Relaxed crystal structures

SrSb2 (P21/m), relaxed in rev-vdW-DF2:
{"group": "P2_1/m", "cell": {"a": 4.88, "b": 4.349, "c": 9.091, "beta": 102.04}, "sites": [["Sr", "2e", 0.0943, 0.25, 0.2094], ["Sb", "2e", 0.4421, 0.25, 0.886], ["Sb", "2e", 0.6929, 0.25, 0.4806]]}

LaSb (Fm-3m), relaxed in rev-vdW-DF2:
{"group": "Fm-3m", "cell": {"a": 6.506}, "sites": [["La", "4a", 0, 0, 0], ["Sb", "4b", 0.5, 0.5, 0.5]]}

LaAuSb2 (P4/nmm), relaxed in rev-vdW-DF2:
{"group": "P4/nmm", "origin": 2, "cell": {"a": 4.481, "c": 10.379}, "sites": [["La", "2c", 0.25, 0.25, 0.2512], ["Au", "2a", 0.75, 0.25, 0], ["Sb", "2b", 0.75, 0.25, 0.5], ["Sb", "2c", 0.25, 0.25, 0.8257]]}

ScSb (Fm-3m), relaxed in rev-vdW-DF2:
{"group": "Fm-3m", "cell": {"a": 5.848}, "sites": [["Sc", "4a", 0, 0, 0], ["Sb", "4b", 0.5, 0.5, 0.5]]}

LuCuSb2 (P4/nmm), relaxed in rev-vdW-DF2:
{"group": "P4/nmm", "origin": 2, "cell": {"a": 4.282, "c": 9.521}, "sites": [["Lu", "2c", 0.25, 0.25, 0.2499], ["Cu", "2a", 0.75, 0.25, 0], ["Sb", "2b", 0.75, 0.25, 0.5], ["Sb", "2c", 0.25, 0.25, 0.8327]]}

Hf2GaSb3 (P-4m2), relaxed in rev-vdW-DF2:
{"group": "P-4m2", "cell": {"a": 3.92, "c": 8.63}, "sites": [["Hf", "2g", 0, 0.5, 0.2607], ["Ga", "1a", 0, 0, 0], ["Sb", "1b", 0.5, 0.5, 0], ["Sb", "2g", 0, 0.5, 0.6172]]}

LaPdSb2 (P4/nmm), relaxed in rev-vdW-DF2:
{"group": "P4/nmm", "origin": 2, "cell": {"a": 4.522, "c": 9.98}, "sites": [["La", "2c", 0.25, 0.25, 0.2456], ["Pd", "2a", 0.75, 0.25, 0], ["Sb", "2b", 0.75, 0.25, 0.5], ["Sb", "2c", 0.25, 0.25, 0.8498]]}

TiSb (P63/mmc), relaxed in rev-vdW-DF2:
{"group": "P6_3/mmc", "cell": {"a": 4.03, "c": 6.207}, "sites": [["Ti", "2a", 0, 0, 0], ["Sb", "2c", "1/3", "2/3", 0.25]]}

PaSb2 (P4/nmm), relaxed in rev-vdW-DF2:
{"group": "P4/nmm", "origin": 2, "cell": {"a": 4.322, "c": 8.709}, "sites": [["Pa", "2c", 0.25, 0.25, 0.2771], ["Sb", "2a", 0.75, 0.25, 0], ["Sb", "2c", 0.25, 0.25, 0.6392]]}
